Relaxed structures from a DFT study of Sn on B's site beside a vacancy of N in free-standing monolayer h-BN

They can include metastable forms and reference structures, such as a clean host or a free molecule. Learned potentials proposed many of the starting structures, and made any amorphous part.

A slab (B80N80Sn, charge +2), relaxed in r2SCAN+rVV10:
161
Lattice="22.4948 0 0 -11.2474 19.4811 0 0 0 16" pbc="T T F"
N 12.492 1.444 7.247
B 11.247 2.172 7.241
N 11.247 3.615 7.245
B 10.006 -0.001 7.291
B 12.489 -0.001 7.273
N 10.002 1.445 7.266
B 8.766 2.172 7.34
B 13.73 2.172 7.303
N 8.755 3.615 7.339
N 13.74 3.615 7.301
B 10.003 4.342 7.291
B 12.491 4.342 7.272
N 10 5.783 7.321
N 12.495 5.783 7.301
B 11.247 6.508 7.327
B 0 17.309 7.32
N 0 18.754 7.271
N 2.488 18.754 7.333
B 14.965 -0.001 7.415
N 7.519 1.445 7.446
N 14.977 1.445 7.394
B 7.52 4.342 7.44
B 14.976 4.342 7.39
N 7.507 5.78 7.445
N 14.99 5.781 7.395
B 8.757 6.507 7.393
B 13.738 6.507 7.357
N 8.752 7.947 7.436
N 11.248 7.949 7.388
N 13.743 7.948 7.403
B 10.001 8.671 7.443
B 12.494 8.671 7.427
N 0.001 14.418 7.423
B -1.247 15.141 7.413
B 1.248 15.14 7.408
N -1.247 16.585 7.362
N 1.247 16.585 7.351
B -2.488 17.308 7.401
B 2.489 17.308 7.376
N -2.487 18.755 7.365
B 7.531 -0.001 7.462
B 16.198 2.175 7.524
N 16.228 3.614 7.504
B 6.268 6.505 7.533
B 16.229 6.506 7.479
N 6.256 7.941 7.533
N 16.24 7.942 7.483
B 7.507 8.667 7.5
B 14.988 8.668 7.46
B 17.486 8.662 7.538
N -5.001 10.099 7.537
N 7.503 10.108 7.545
N 10.001 10.113 7.525
N 12.495 10.113 7.511
N 14.993 10.108 7.512
B -3.75 10.816 7.548
B 16.243 10.823 7.541
N -3.747 12.256 7.533
N -1.248 12.252 7.511
N 1.249 12.252 7.516
N 3.748 12.256 7.547
B -2.497 12.976 7.502
B 0.001 12.976 7.482
B 2.498 12.976 7.507
N -2.496 14.419 7.467
N 2.497 14.419 7.461
B -3.74 15.139 7.513
B 3.741 15.139 7.497
N -3.738 16.586 7.496
N 3.739 16.586 7.466
N 4.963 18.754 7.547
B 6.299 2.175 7.584
N 6.269 3.614 7.563
B 17.454 4.347 7.626
N 5.014 5.777 7.638
N 17.483 5.777 7.582
N -3.755 7.933 7.606
N 3.756 7.933 7.648
B -2.505 8.655 7.633
B 5.01 8.662 7.583
N -2.499 10.089 7.579
N 0.001 10.085 7.608
N 2.5 10.089 7.602
N 5.002 10.098 7.573
B -1.25 10.813 7.566
B 1.251 10.813 7.576
B 3.752 10.816 7.573
B 6.253 10.822 7.571
B 8.753 10.83 7.573
B 11.248 10.833 7.57
B 13.743 10.831 7.553
N -6.248 12.264 7.584
N 6.249 12.264 7.6
N 13.744 12.275 7.65
B -4.995 12.978 7.565
B 4.996 12.977 7.572
N -4.991 14.421 7.583
N 4.992 14.421 7.572
B -4.971 17.303 7.608
B 4.973 17.303 7.566
N -4.96 18.754 7.601
N 17.443 1.443 7.708
B 5.043 4.347 7.684
B 3.774 6.505 7.705
B 18.722 6.505 7.659
N -1.251 7.922 7.714
N 1.252 7.922 7.73
B 0 8.654 7.687
B 2.507 8.656 7.661
N 8.752 12.274 7.66
N 11.248 12.278 7.687
B -7.495 12.982 7.656
B 7.496 12.982 7.662
B 10 12.992 7.74
B 12.497 12.992 7.738
N -7.49 14.427 7.741
N 7.492 14.427 7.731
B -6.232 15.134 7.686
B 6.234 15.134 7.666
N -6.223 16.582 7.735
N 6.226 16.583 7.696
B 6.171 19.475 7.716
N 5.055 1.443 7.772
N 18.711 3.615 7.819
N -2.513 5.774 7.801
N 2.514 5.774 7.836
B -1.26 6.5 7.817
B 1.261 6.5 7.835
B -6.169 19.475 7.776
B 3.865 2.187 7.947
B 18.631 2.187 7.889
N 3.786 3.615 7.873
B 19.932 4.365 7.912
N 0 5.756 7.923
N 9.998 14.442 7.879
N 12.498 14.442 7.884
B -8.732 15.134 7.882
B 8.734 15.135 7.867
B -7.449 17.284 7.92
B 7.452 17.285 7.877
N 7.405 18.744 7.918
B 2.563 4.365 7.951
B 11.248 15.155 7.989
N -8.716 16.581 8.028
N 8.718 16.583 7.998
N -7.403 18.743 7.975
N -1.271 3.62 8.128
B 0 4.354 8.08
N 2.612 1.432 8.224
N 19.883 1.432 8.174
N 1.27 3.619 8.151
N 11.247 16.617 8.209
B 9.951 17.277 8.236
B -8.585 19.432 8.246
B 8.585 19.433 8.194
B 1.533 2.285 8.292
B 20.957 2.286 8.26
B -9.951 17.276 8.258
N -9.795 18.712 8.489
N 9.794 18.715 8.451
Sn -0.004 0.491 8.759

A slab (B80N80Sn, charge +2, net moment 2 μB), relaxed in r2SCAN+rVV10:
161
Lattice="22.4948 0 0 -11.2474 19.4811 0 0 0 16" pbc="T T F"
B 10.001 -0.001 7.119
B 12.494 0 7.115
N 9.998 1.444 7.118
N 12.497 1.444 7.116
B 11.247 2.168 7.121
B 13.745 2.167 7.147
N 11.248 3.61 7.147
B 0 17.316 7.137
N -2.496 18.758 7.143
N 0 18.758 7.112
N 2.496 18.758 7.135
B 7.507 0 7.177
B 14.988 0 7.169
N 7.5 1.444 7.177
N 14.996 1.444 7.172
B 6.258 2.167 7.245
B 8.75 2.167 7.15
B 16.236 2.167 7.241
N 8.749 3.61 7.172
N 13.746 3.61 7.171
B 7.503 4.334 7.22
B 10 4.332 7.174
B 12.495 4.332 7.175
B 14.991 4.334 7.221
N 7.5 5.774 7.249
N 9.999 5.776 7.219
N 12.496 5.776 7.22
B 11.247 6.499 7.245
B 0 12.986 7.249
N -2.499 14.427 7.236
N 0 14.427 7.209
N 2.499 14.427 7.226
B -1.248 15.148 7.198
B 1.248 15.148 7.193
B 3.748 15.149 7.24
N -3.747 16.591 7.216
N -1.249 16.592 7.159
N 1.249 16.592 7.154
N 3.747 16.591 7.204
B -2.498 17.313 7.167
B 2.499 17.313 7.159
B 4.992 17.31 7.25
N -4.987 18.757 7.232
N 4.988 18.757 7.221
N 5.003 1.443 7.324
N 17.492 1.443 7.318
N 6.251 3.609 7.254
N 16.244 3.609 7.254
B 5.011 4.334 7.32
B 17.484 4.335 7.321
N 5.002 5.772 7.318
N 14.995 5.774 7.253
N 17.493 5.772 7.322
B 6.255 6.497 7.289
B 8.75 6.497 7.253
B 13.745 6.497 7.257
B 16.239 6.497 7.296
N -3.751 7.936 7.349
N 3.751 7.936 7.339
N 6.251 7.938 7.309
N 8.75 7.94 7.3
N 11.247 7.94 7.303
N 13.745 7.94 7.307
N 16.244 7.938 7.319
B 2.503 8.659 7.345
B 5.002 8.66 7.323
B 7.501 8.663 7.319
B 10 8.662 7.33
B 12.495 8.661 7.334
B 14.993 8.663 7.33
B 17.493 8.66 7.335
N -5 10.101 7.339
N -2.5 10.099 7.327
N 0 10.097 7.323
N 2.5 10.099 7.317
N 5.001 10.101 7.324
B -3.75 10.823 7.324
B -1.249 10.82 7.308
B 1.25 10.82 7.303
B 3.75 10.823 7.31
B 6.252 10.822 7.344
N -3.749 12.263 7.306
N -1.249 12.262 7.273
N 1.25 12.262 7.268
N 3.749 12.263 7.292
B -4.997 12.983 7.329
B -2.5 12.983 7.271
B 2.501 12.983 7.261
B 4.997 12.983 7.315
N -4.997 14.426 7.313
N 4.997 14.426 7.298
B -3.748 15.149 7.252
N 6.242 16.588 7.345
B -4.992 17.31 7.263
B -6.224 19.475 7.319
B 6.224 19.476 7.309
B 3.777 2.171 7.436
B 18.718 2.172 7.432
N 3.752 3.607 7.404
N 18.743 3.607 7.403
N -2.502 5.773 7.416
N 2.502 5.772 7.413
B -1.255 6.501 7.423
B 1.255 6.501 7.421
B 3.758 6.5 7.355
B 18.737 6.5 7.361
N -1.251 7.934 7.38
N 1.251 7.934 7.376
B -2.503 8.659 7.353
B 0 8.66 7.361
N 7.501 10.104 7.354
N 9.999 10.105 7.391
N 12.496 10.105 7.396
N 14.994 10.104 7.367
B 8.749 10.826 7.398
B 11.247 10.829 7.432
B 13.746 10.826 7.407
B 16.243 10.822 7.359
N -6.249 12.265 7.371
N 6.25 12.266 7.356
N 8.75 12.27 7.449
B -7.498 12.988 7.426
B 7.498 12.988 7.414
N -7.496 14.429 7.448
N 7.497 14.429 7.435
B -6.246 15.144 7.372
B 6.246 15.144 7.358
N -6.241 16.588 7.359
N -7.459 18.75 7.449
N 7.459 18.75 7.438
B 2.524 4.346 7.463
B 19.971 4.346 7.463
B 0 4.353 7.545
N 0 5.771 7.466
N 11.247 12.271 7.508
N 13.745 12.27 7.458
B 10.001 12.993 7.523
B 12.494 12.993 7.527
B -7.483 17.301 7.479
B 7.483 17.301 7.468
N 2.507 1.43 7.614
N 19.987 1.43 7.608
N -1.247 3.612 7.575
N 1.247 3.612 7.576
N 9.999 14.438 7.611
N 12.496 14.438 7.615
B -8.741 15.147 7.559
B 8.742 15.147 7.55
N -8.735 16.589 7.62
N 8.735 16.589 7.61
B 1.357 2.23 7.675
B 21.137 2.23 7.672
B 11.247 15.165 7.707
B -8.673 19.439 7.71
B 8.673 19.439 7.702
N 11.247 16.612 7.888
B -9.967 17.308 7.878
B 9.966 17.308 7.873
N -9.839 18.729 8.073
N 9.838 18.73 8.068
Sn -0.002 0.442 8.888

A slab (B80N80Sn), relaxed in r2SCAN+rVV10:
161
Lattice="22.4948 0 0 -11.2474 19.4811 0 0 0 16" pbc="T T F"
B 7.485 -0.001 7.045
B 9.993 0 7.025
B 12.502 0.001 7.027
N 9.991 1.444 7.046
N 0 14.435 7.042
N 2.503 14.434 7.048
B -1.251 15.156 7.04
B 1.252 15.156 7.031
N -1.252 16.599 7.019
N 1.253 16.599 7.013
N 3.757 16.598 7.04
B -2.506 17.318 7.027
B 0 17.319 7.012
B 2.506 17.319 7.021
N -2.507 18.762 7.023
N 0 18.763 7.014
N 2.508 18.763 7.024
B 15.01 0 7.05
N 4.95 1.443 7.143
N 7.475 1.443 7.065
N 12.504 1.444 7.052
N 15.02 1.444 7.078
B 6.215 2.159 7.107
B 8.734 2.161 7.067
B 11.248 2.162 7.063
B 13.762 2.161 7.08
B 16.28 2.159 7.127
N 6.229 3.602 7.125
N 8.738 3.604 7.096
N 11.248 3.604 7.097
N 13.757 3.604 7.114
B 7.487 4.323 7.117
B 9.994 4.324 7.11
B 12.502 4.324 7.121
B 15.009 4.323 7.145
N 7.491 5.766 7.136
N 9.995 5.766 7.141
B 6.243 6.489 7.147
B 8.745 6.488 7.149
B 4.999 8.658 7.147
N 0.001 10.108 7.136
N 2.501 10.106 7.125
N 5 10.101 7.138
B -1.25 10.829 7.129
B 1.251 10.829 7.114
B 3.752 10.826 7.119
N -3.751 12.268 7.133
N -1.25 12.271 7.097
N 1.251 12.271 7.082
N 3.752 12.268 7.098
B -2.502 12.992 7.098
B 0 12.993 7.072
B 2.503 12.992 7.074
B 5.003 12.989 7.118
N -5.002 14.43 7.133
N -2.502 14.434 7.068
N 5.004 14.431 7.103
B -3.755 15.154 7.082
B 3.756 15.154 7.06
N -3.756 16.597 7.054
N 6.256 16.593 7.149
B -5.01 17.316 7.087
B 5.011 17.316 7.077
N -5.012 18.761 7.063
N 5.013 18.762 7.064
B -6.267 19.476 7.125
B 6.268 19.476 7.131
N 17.545 1.443 7.158
B 3.686 2.155 7.215
B 18.809 2.156 7.232
N 3.72 3.599 7.198
N 16.266 3.603 7.153
N 18.775 3.599 7.223
B 2.488 4.332 7.236
B 4.981 4.321 7.157
B 17.514 4.322 7.189
N -2.491 5.774 7.232
N 0.001 5.793 7.241
N 2.492 5.774 7.206
N 4.988 5.765 7.157
N 12.5 5.766 7.154
N 15.004 5.766 7.17
N 17.507 5.766 7.195
B -3.744 6.495 7.207
B -1.251 6.509 7.224
B 1.252 6.509 7.21
B 3.745 6.494 7.172
B 11.248 6.488 7.163
B 13.751 6.488 7.175
B 16.253 6.489 7.187
N -3.746 7.937 7.193
N -1.25 7.946 7.192
N 1.251 7.946 7.176
N 3.747 7.937 7.154
N 6.246 7.932 7.152
N 8.746 7.931 7.173
N 11.248 7.931 7.197
N 13.749 7.931 7.202
N 16.25 7.932 7.196
B -4.998 8.658 7.19
B -2.501 8.666 7.18
B 0.001 8.668 7.169
B 2.502 8.666 7.152
B 7.498 8.655 7.169
B 9.998 8.654 7.203
B 12.498 8.654 7.218
B 14.998 8.655 7.206
N -4.999 10.101 7.182
N -2.5 10.106 7.154
N 7.499 10.098 7.183
N 9.998 10.097 7.241
N 14.997 10.098 7.222
B -6.25 10.822 7.201
B -3.751 10.826 7.156
B 6.251 10.822 7.159
B 8.75 10.822 7.229
N -6.25 12.264 7.199
N 6.251 12.264 7.16
B -5.002 12.988 7.154
B 7.502 12.986 7.219
N 7.502 14.427 7.234
B -6.255 15.15 7.184
B 6.256 15.151 7.161
N -6.256 16.592 7.163
N -7.502 18.756 7.221
N 7.502 18.756 7.223
N 2.396 1.434 7.331
N 20.099 1.434 7.341
N -1.225 3.615 7.308
N 1.226 3.615 7.298
B -2.487 4.332 7.257
B 0 4.366 7.284
N 12.497 10.096 7.256
B 11.248 10.821 7.279
B 13.746 10.821 7.257
N 8.751 12.264 7.265
N 11.247 12.262 7.342
N 13.745 12.264 7.291
B 10 12.989 7.347
B 14.994 12.986 7.251
N -7.501 14.427 7.26
B -7.508 17.31 7.27
B 7.508 17.31 7.264
B -1.147 2.19 7.361
B 1.148 2.191 7.354
B 12.495 12.989 7.359
N 10 14.43 7.434
N 12.495 14.429 7.443
B 8.75 15.149 7.358
B 13.745 15.149 7.372
N -8.747 16.586 7.417
N 8.747 16.586 7.411
B 11.247 15.162 7.542
B -8.747 19.446 7.48
B 8.747 19.446 7.487
N 11.247 16.596 7.739
B -9.975 17.317 7.706
B 9.975 17.317 7.706
N -9.868 18.724 7.914
N 9.867 18.723 7.92
Sn 0.001 0.366 8.988

A slab (B80N80Sn, charge +1, net moment 1 μB), relaxed in r2SCAN+rVV10:
161
Lattice="22.4948 0 0 -11.2474 19.4811 0 0 0 16" pbc="T T F"
B 10.001 0 7.15
N 0 18.759 7.146
B 7.51 -0.001 7.185
B 12.494 0 7.156
B 14.985 -0.001 7.2
N 7.501 1.444 7.189
N 9.999 1.444 7.156
N 12.496 1.445 7.166
N 14.994 1.445 7.215
B 6.261 2.168 7.246
B 8.753 2.168 7.174
B 11.248 2.168 7.167
B 13.742 2.168 7.197
N 8.75 3.61 7.19
N 11.248 3.61 7.187
N 13.745 3.61 7.22
B 7.506 4.334 7.22
B 10 4.334 7.196
B 12.495 4.334 7.213
N 7.501 5.775 7.232
N 9.999 5.776 7.221
N 12.496 5.776 7.24
B 8.752 6.499 7.234
B 11.247 6.499 7.243
N -1.249 12.26 7.247
N 1.25 12.26 7.232
N 3.75 12.262 7.239
B -2.499 12.983 7.246
B 0 12.983 7.223
B 2.5 12.983 7.222
N -2.498 14.426 7.218
N 0 14.426 7.193
N 2.499 14.426 7.2
B -3.746 15.146 7.233
B -1.249 15.148 7.189
B 1.249 15.148 7.182
B 3.748 15.146 7.215
N -3.746 16.591 7.207
N -1.248 16.592 7.165
N 1.249 16.592 7.162
N 3.747 16.591 7.2
B -4.991 17.309 7.248
B -2.496 17.313 7.172
B 0 17.314 7.154
B 2.496 17.313 7.171
B 4.992 17.309 7.245
N -4.986 18.757 7.225
N -2.495 18.758 7.159
N 2.495 18.759 7.167
N 4.986 18.757 7.235
N 5.005 1.442 7.318
N 17.49 1.443 7.344
B 16.233 2.168 7.279
N 6.251 3.609 7.251
N 16.243 3.61 7.295
B 5.014 4.335 7.306
B 14.989 4.334 7.262
N 5.002 5.772 7.291
N 14.994 5.775 7.28
N 17.493 5.773 7.344
B 3.76 6.5 7.323
B 6.257 6.499 7.257
B 13.743 6.499 7.269
B 16.238 6.499 7.311
N -3.751 7.935 7.344
N 1.251 7.932 7.344
N 3.752 7.935 7.294
N 6.251 7.938 7.259
N 8.75 7.94 7.257
N 11.248 7.941 7.275
N 13.745 7.94 7.294
N 16.244 7.938 7.315
B -2.503 8.66 7.338
B 0 8.659 7.334
B 2.504 8.659 7.302
B 5.005 8.661 7.269
B 7.503 8.663 7.264
B 10 8.664 7.283
B 12.495 8.663 7.302
B 14.992 8.662 7.312
B 17.491 8.661 7.324
N -5 10.1 7.314
N -2.5 10.097 7.304
N 0 10.095 7.29
N 2.5 10.097 7.269
N 5.001 10.1 7.261
N 7.501 10.104 7.284
N 9.999 10.106 7.324
N 12.496 10.106 7.342
N 14.994 10.104 7.33
B -3.751 10.821 7.298
B -1.25 10.821 7.28
B 1.251 10.82 7.263
B 3.752 10.821 7.255
B 6.252 10.823 7.275
B 8.751 10.827 7.324
B 16.244 10.823 7.323
N -6.249 12.264 7.328
N -3.749 12.261 7.277
N 6.25 12.265 7.286
B -4.998 12.983 7.294
B 4.999 12.983 7.258
B 7.499 12.986 7.343
N -4.996 14.425 7.281
N 4.998 14.426 7.254
B -6.244 15.142 7.336
B 6.245 15.143 7.315
N -6.24 16.587 7.33
N 6.241 16.588 7.321
B -6.22 19.474 7.307
B 6.22 19.475 7.321
B 3.781 2.171 7.427
N 3.753 3.606 7.394
N 18.742 3.607 7.43
B 17.481 4.336 7.352
N -2.502 5.772 7.426
N 2.502 5.772 7.392
B -1.255 6.502 7.42
B 1.256 6.501 7.401
B 18.735 6.5 7.37
N -1.25 7.932 7.364
B 11.248 10.828 7.364
B 13.744 10.827 7.355
N 8.751 12.271 7.371
N 11.248 12.271 7.432
N 13.745 12.27 7.398
B -7.498 12.985 7.374
B 10 12.993 7.448
N -7.496 14.428 7.399
N 7.498 14.429 7.375
B 7.482 17.298 7.446
N -7.457 18.749 7.428
N 7.458 18.75 7.433
B 18.714 2.172 7.453
B 2.525 4.346 7.451
B 19.97 4.347 7.481
B 0 4.353 7.547
N 0.001 5.77 7.46
B 12.496 12.993 7.46
N 10 14.439 7.544
B -8.742 15.145 7.509
B 8.743 15.145 7.495
B -7.481 17.298 7.45
N 2.511 1.429 7.601
N 19.986 1.43 7.615
N -1.247 3.612 7.587
N 1.248 3.612 7.573
N 12.496 14.438 7.554
B 11.248 15.162 7.648
N -8.734 16.588 7.582
N 8.736 16.588 7.575
B 1.363 2.23 7.667
B 21.135 2.229 7.677
B -8.669 19.437 7.689
B 8.671 19.437 7.695
N 11.248 16.61 7.846
B -9.965 17.304 7.842
B 9.966 17.304 7.839
N -9.837 18.727 8.044
N 9.839 18.726 8.045
Sn 0.001 0.436 8.854

A slab (B80N80Sn, charge +2), relaxed in HSE06:
161
Lattice="22.4557 0 0 -11.2278 19.4472 0 0 0 16" pbc="T T F"
B 9.989 0 7.324
B 12.466 -0.001 7.332
N 9.985 1.442 7.3
N 12.47 1.442 7.307
B 8.75 2.169 7.35
B 11.228 2.168 7.292
N 11.228 3.609 7.301
B 9.986 4.334 7.332
B 12.469 4.334 7.336
N 0 18.722 7.324
B 7.517 -0.001 7.446
N 7.505 1.442 7.427
N 14.95 1.442 7.442
B 13.705 2.169 7.361
N 8.74 3.609 7.355
N 13.715 3.609 7.365
B 7.506 4.335 7.44
B 14.949 4.335 7.448
N 9.982 5.773 7.369
N 12.472 5.773 7.371
B 8.742 6.496 7.429
B 11.228 6.496 7.39
B 13.713 6.496 7.429
N -1.245 16.556 7.405
N 1.244 16.556 7.415
B -2.484 17.278 7.42
B 0 17.279 7.375
B 2.484 17.278 7.435
N -2.483 18.722 7.376
N 2.482 18.722 7.391
B 14.938 -0.001 7.462
B 6.285 2.171 7.548
N 6.256 3.608 7.535
N 16.199 3.608 7.546
N 7.493 5.771 7.458
N 14.962 5.771 7.461
B 6.256 6.495 7.54
B 16.199 6.495 7.54
N 8.737 7.933 7.481
N 11.228 7.935 7.454
N 13.718 7.933 7.477
B 7.494 8.652 7.539
B 9.983 8.655 7.5
B 12.472 8.655 7.497
B 14.961 8.652 7.53
B 0 12.954 7.546
N -2.492 14.394 7.509
N 0 14.393 7.487
N 2.491 14.394 7.525
B -3.734 15.113 7.533
B -1.245 15.115 7.464
B 1.244 15.115 7.473
N -3.732 16.556 7.499
N 3.731 16.556 7.519
B 16.17 2.171 7.56
N 5.003 5.767 7.625
N 17.452 5.767 7.626
N 6.244 7.928 7.558
N 16.211 7.928 7.551
B 5.001 8.648 7.611
B 17.454 8.648 7.6
N -4.993 10.082 7.599
N -2.496 10.073 7.637
N 2.495 10.073 7.648
N 4.993 10.082 7.615
N 7.49 10.09 7.59
N 9.982 10.094 7.58
N 12.473 10.094 7.575
N 14.966 10.09 7.577
B -3.745 10.798 7.606
B -1.248 10.796 7.625
B 1.248 10.796 7.632
B 3.745 10.799 7.622
B 6.241 10.804 7.616
B 8.737 10.81 7.622
B 11.228 10.812 7.625
B 13.719 10.811 7.611
B 16.214 10.804 7.599
N -6.238 12.242 7.626
N -3.741 12.235 7.584
N -1.247 12.232 7.572
N 1.246 12.232 7.58
N 3.74 12.235 7.603
N 6.237 12.242 7.646
B -4.987 12.954 7.601
B -2.493 12.954 7.554
B 2.493 12.954 7.569
B 4.986 12.954 7.623
N -4.983 14.396 7.599
N 4.982 14.396 7.621
B 3.733 15.113 7.553
B -4.965 17.272 7.586
B 4.964 17.272 7.604
N -4.954 18.721 7.564
N 4.953 18.72 7.581
N 5.042 1.441 7.716
N 17.414 1.441 7.725
B 5.031 4.339 7.652
B 17.424 4.339 7.658
B 3.767 6.496 7.699
B 18.688 6.496 7.697
N -3.749 7.921 7.658
N -1.25 7.911 7.748
N 3.749 7.921 7.665
B -2.502 8.642 7.682
B 0 8.641 7.724
B 2.502 8.643 7.689
N 0 10.07 7.661
N 8.736 12.252 7.703
N 11.228 12.255 7.73
N 13.72 12.252 7.691
B -7.483 12.958 7.686
B 7.483 12.958 7.703
N -7.478 14.401 7.748
B -6.223 15.107 7.684
B 6.222 15.107 7.703
N -6.214 16.553 7.71
N 6.214 16.553 7.726
B -6.161 19.44 7.724
B 6.161 19.44 7.734
N 3.775 3.608 7.825
N 18.68 3.608 7.828
N -2.509 5.765 7.817
N 2.509 5.765 7.818
B -1.259 6.491 7.831
B 1.259 6.491 7.832
N 1.249 7.911 7.751
B 9.982 12.968 7.776
B 12.474 12.968 7.77
N 7.477 14.401 7.764
B 3.855 2.182 7.889
B 18.602 2.182 7.893
B 2.557 4.359 7.912
B 19.899 4.359 7.913
N 0 5.749 7.915
N 9.981 14.416 7.903
N 12.475 14.416 7.898
B -8.717 15.107 7.881
B 8.718 15.106 7.89
B -7.438 17.254 7.886
B 7.438 17.254 7.894
N -7.392 18.71 7.922
N 7.393 18.711 7.925
B 11.228 15.128 8.001
N -8.701 16.552 8.006
N 8.702 16.552 8.012
N -1.266 3.616 8.106
N 1.267 3.616 8.107
B 0 4.35 8.054
N 2.602 1.428 8.164
N 19.855 1.428 8.161
B 1.536 2.288 8.237
B 20.921 2.287 8.234
N 11.229 16.589 8.208
B -9.931 17.243 8.241
B 9.932 17.243 8.24
B -8.569 19.397 8.197
B 8.571 19.398 8.193
N -9.771 18.678 8.464
N 9.774 18.679 8.456
Sn 0.001 0.475 8.708

A slab (B80N80Sn, charge -1, net moment 1 μB), relaxed in r2SCAN+rVV10:
161
Lattice="22.4948 0 0 -11.2474 19.4811 0 0 0 16" pbc="T T F"
N 7.502 1.443 7.027
N 9.999 1.443 6.987
N 12.496 1.443 6.986
N 14.993 1.442 7.023
B 8.748 2.165 7.022
B 11.248 2.165 6.998
B 13.748 2.164 7.012
N 11.248 3.611 7.03
N 13.747 3.61 7.039
B -1.25 15.145 7.04
N -3.746 16.588 7.024
N -1.249 16.588 6.997
N 1.248 16.588 7.017
B -2.5 17.311 6.993
B 0 17.311 6.992
B 2.499 17.311 7.024
N -4.988 18.756 7.037
N -2.495 18.756 6.975
N 0 18.756 6.972
N 2.495 18.755 6.998
B -3.747 19.478 7.006
B -1.249 19.479 6.974
B 1.249 19.479 6.982
B 3.747 19.477 7.023
N 5.008 1.443 7.149
N 17.487 1.442 7.144
B 6.248 2.163 7.102
B 16.248 2.162 7.087
N 6.25 3.609 7.147
N 8.749 3.61 7.063
N 16.246 3.609 7.112
B 7.497 4.33 7.124
B 9.998 4.332 7.068
B 12.499 4.332 7.053
B 15 4.33 7.09
N 9.999 5.777 7.116
N 12.498 5.777 7.099
N 14.997 5.775 7.132
B 11.248 6.5 7.131
B 13.748 6.498 7.137
N -1.249 12.257 7.143
B -2.499 12.981 7.123
B 0 12.98 7.123
N -4.996 14.425 7.132
N -2.498 14.423 7.067
N 0 14.422 7.067
N 2.497 14.423 7.102
B -3.75 15.147 7.071
B 1.249 15.145 7.06
B 3.749 15.147 7.111
N 3.745 16.588 7.067
B -5 17.312 7.064
B 4.998 17.311 7.105
N 4.987 18.754 7.066
B -6.241 19.476 7.133
B 4.997 4.325 7.245
B 17.5 4.325 7.206
N 7.5 5.775 7.17
N 17.496 5.771 7.224
B 6.248 6.494 7.227
B 8.748 6.498 7.164
B 16.249 6.494 7.19
N 6.25 7.938 7.245
N 8.75 7.942 7.209
N 11.248 7.944 7.185
N 13.747 7.942 7.186
N 16.246 7.938 7.218
B -4.997 8.656 7.239
B 7.499 8.664 7.239
B 9.999 8.668 7.222
B 12.497 8.668 7.209
B 14.997 8.664 7.216
N -4.998 10.099 7.23
N -2.498 10.093 7.226
N 0 10.092 7.242
N 4.999 10.1 7.249
N 14.996 10.107 7.244
B -6.248 10.826 7.235
B -3.747 10.818 7.208
B -1.249 10.814 7.204
B 1.249 10.814 7.219
B 3.748 10.818 7.232
N -6.248 12.267 7.226
N -3.747 12.26 7.165
N 1.249 12.258 7.161
N 3.747 12.26 7.193
N 6.248 12.267 7.249
B -4.998 12.986 7.175
B 2.499 12.981 7.152
B 4.998 12.986 7.203
N 4.995 14.425 7.168
B -6.249 15.153 7.183
B 6.248 15.152 7.224
N -6.241 16.589 7.153
N 6.24 16.589 7.197
B 6.241 19.474 7.151
B 3.755 2.158 7.295
B 18.741 2.156 7.283
N 3.754 3.607 7.33
N 18.743 3.606 7.299
N 5.001 5.772 7.267
B -3.745 6.485 7.287
B 3.747 6.486 7.325
N -3.748 7.932 7.267
N -1.248 7.925 7.329
N 1.249 7.926 7.348
N 3.749 7.932 7.299
B -2.497 8.649 7.275
B 0 8.647 7.31
B 2.497 8.649 7.302
B 4.998 8.656 7.265
N 2.498 10.094 7.251
N 7.5 10.107 7.264
N 9.999 10.11 7.275
N 12.497 10.11 7.262
B 6.249 10.826 7.255
B 8.75 10.836 7.291
B 11.248 10.839 7.302
B 13.746 10.836 7.271
N 8.75 12.277 7.333
N 13.745 12.277 7.307
B -7.5 12.998 7.268
B 7.499 12.997 7.298
N -7.497 14.435 7.269
N 7.496 14.435 7.308
B -7.495 17.316 7.284
B 7.493 17.315 7.319
N -7.465 18.753 7.257
N 7.463 18.752 7.282
B 19.996 4.314 7.435
N -2.5 5.764 7.374
N 2.501 5.765 7.407
B -1.247 6.478 7.406
B 1.248 6.478 7.424
N 11.248 12.279 7.371
B 10 13.012 7.397
B 12.495 13.013 7.381
B -8.748 15.173 7.389
B 8.747 15.172 7.421
N -8.738 16.602 7.439
N 2.529 1.439 7.466
N 19.966 1.438 7.465
B 2.5 4.315 7.462
N 0 5.754 7.493
N 9.999 14.449 7.482
N 12.496 14.449 7.463
N 8.737 16.601 7.469
B -8.708 19.453 7.549
N -1.263 3.594 7.643
B 0 4.304 7.625
B 11.248 15.199 7.572
B 8.709 19.453 7.559
N 1.263 3.594 7.655
B -9.972 17.367 7.727
B 9.974 17.367 7.74
B 1.316 2.148 7.792
B 21.179 2.149 7.789
N 11.249 16.626 7.752
N -9.861 18.759 7.924
N 9.864 18.761 7.931
Sn 0.003 0.563 9.028
